Relaxed surfaces of Sc4Sb3Te (Cmmm)

Miller indices refer to the conventional cell with roughly a = 8.3 Å, b = 11.8 Å, c = 4.2 Å. A slab's termination, or an adsorbate's site, needn't be the most stable one. Unless it was free, the lattice is the bulk crystal's, which may come from another functional.

A (001) slab (9 Sb, 12 Sc and 3 Te atoms), relaxed in RPBE with the first 12 atoms held:
24
Lattice="7.2795 0 0 -2.4181 6.8662 0 0 0 25.4242" pbc="T T F"
Sb 3.64 0 6.023
Sb -1.209 3.433 6.023
Sc 1.229 1.735 6.44
Sc 3.633 5.131 6.44
Sc 4.83 1.734 8.206
Sc 0.031 5.132 8.206
Sb 2.431 3.433 8.338
Te 0 0 8.353
Sb 3.64 0 10.41
Sc 1.251 1.767 10.41
Sb -1.209 3.433 10.41
Sc 3.611 5.099 10.41
Sc 4.82 1.741 12.427
Sc 0.041 5.125 12.427
Sb 2.431 3.433 12.547
Te 0 0 12.55
Sb 3.64 0 14.534
Sb -1.209 3.433 14.534
Sc 1.258 1.777 14.752
Sc 3.603 5.089 14.752
Sc 4.788 1.764 16.4
Sc 0.074 5.102 16.4
Te 0 0 16.845
Sb 2.431 3.433 16.957

A (001) slab with O added as an adsorbate (1 O, 9 Sb, 12 Sc and 3 Te atoms), relaxed in RPBE with the first 12 atoms held:
25
Lattice="7.2795 0 0 -2.4181 6.8662 0 0 0 25.4242" pbc="T T F"
Sb 2.431 3.433 5.964
Te 0 0 6.082
Sc 4.789 1.763 6.484
Sc 0.073 5.103 6.484
Sc 1.261 1.781 8.181
Sc 3.601 5.086 8.181
Sb 3.64 0 8.345
Sb -1.209 3.433 8.345
Te 0 0 10.41
Sc 4.825 1.738 10.41
Sb 2.431 3.433 10.41
Sc 0.037 5.128 10.41
Sb 3.64 0.001 12.516
Sc 1.216 1.718 12.501
Sb -1.209 3.434 12.516
Sc 3.646 5.149 12.499
Sb 2.432 3.434 14.469
Te 0 0 14.677
Sc 4.87 1.709 14.708
Sc -0.005 5.161 14.708
Sb 3.64 0.004 16.833
Sb -1.206 3.435 16.833
Sc 1.509 2.131 16.895
Sc 3.36 4.746 16.889
O 2.436 3.44 17.867

A (001) slab with O added as an adsorbate (1 O, 9 Sb, 12 Sc and 3 Te atoms), relaxed in RPBE with the first 12 atoms held:
25
Lattice="7.2795 0 0 -2.4181 6.8662 0 0 0 25.4242" pbc="T T F"
Sb 3.64 0 6.023
Sb -1.209 3.433 6.023
Sc 1.229 1.735 6.44
Sc 3.633 5.131 6.44
Sc 4.83 1.734 8.206
Sc 0.031 5.132 8.206
Sb 2.431 3.433 8.338
Te 0 0 8.353
Sb 3.64 0 10.41
Sc 1.251 1.767 10.41
Sb -1.209 3.433 10.41
Sc 3.611 5.099 10.41
Te 0 0 12.519
Sc 4.867 1.803 12.521
Sb 2.431 3.433 12.537
Sc -0.006 5.063 12.521
Sb 3.64 0 14.421
Sb -1.209 3.433 14.741
Sc 1.189 1.809 14.807
Sc 3.672 5.057 14.807
Te 0 0 16.804
Sc 4.523 1.348 16.809
Sc 0.339 5.518 16.809
Sb 2.431 3.433 16.875
O 3.64 0 17.791

A (001) slab (9 Sb, 12 Sc and 3 Te atoms), relaxed in RPBE with the first 12 atoms held:
24
Lattice="7.2795 0 0 -2.4181 6.8662 0 0 0 25.4242" pbc="T T F"
Sb 2.431 3.433 5.964
Te 0 0 6.082
Sc 4.789 1.763 6.484
Sc 0.073 5.103 6.484
Sc 1.261 1.781 8.181
Sc 3.601 5.086 8.181
Sb 3.64 0 8.345
Sb -1.209 3.433 8.345
Te 0 0 10.41
Sc 4.825 1.738 10.41
Sb 2.431 3.433 10.41
Sc 0.037 5.128 10.41
Sc 1.244 1.756 12.438
Sc 3.618 5.11 12.438
Sb 3.64 0 12.533
Sb -1.209 3.433 12.533
Te 0 0 14.545
Sb 2.431 3.433 14.533
Sc 4.83 1.735 14.714
Sc 0.032 5.132 14.714
Sc 1.235 1.745 16.449
Sc 3.627 5.122 16.449
Sb 3.64 0.001 16.893
Sb -1.208 3.433 16.893
